Relaxed crystal structures

Ti2Zn3Al3 (P4mm), relaxed in r2SCAN:
{"group": "P4mm", "cell": {"a": 3.918, "c": 7.784}, "sites": [["Ti", "1a", 0, 0, 0], ["Al", "1b", 0.5, 0.5, 0.0154], ["Zn", "2c", 0.5, 0, 0.2593], ["Ti", "1a", 0, 0, 0.5087], ["Zn", "1b", 0.5, 0.5, 0.4998], ["Al", "2c", 0.5, 0, 0.7509]]}

Li5CuAl2 (Pbam), relaxed in r2SCAN:
{"group": "Pbam", "cell": {"a": 7.006, "b": 12.315, "c": 2.885}, "sites": [["Li", "2a", 0, 0, 0], ["Li", "4g", 0.0115, 0.2322, 0], ["Li", "4h", 0.217, 0.3791, 0.5], ["Cu", "2c", 0, 0.5, 0], ["Al", "4h", 0.2128, 0.6164, 0.5]]}

Li5CuAl2 (R3m), relaxed in r2SCAN:
{"group": "R3m", "cell": {"a": 4.399, "c": 21.595}, "sites": [["Cu", "3a", 0, 0, 0], ["Li", "3a", 0, 0, 0.1204], ["Li", "3a", 0, 0, 0.248], ["Al", "3a", 0, 0, 0.3658], ["Li", "3a", 0, 0, 0.4982], ["Li", "3a", 0, 0, 0.6263], ["Li", "3a", 0, 0, 0.747], ["Al", "3a", 0, 0, 0.8834]]}

Li5CuAl2 (R-3m), relaxed in r2SCAN:
{"group": "R-3m", "cell": {"a": 4.269, "c": 23.253}, "sites": [["Cu", "3a", 0, 0, 0], ["Al", "6c", 0, 0, 0.3665], ["Li", "6c", 0, 0, 0.1126], ["Li", "6c", 0, 0, 0.2519], ["Li", "3b", 0, 0, 0.5]]}
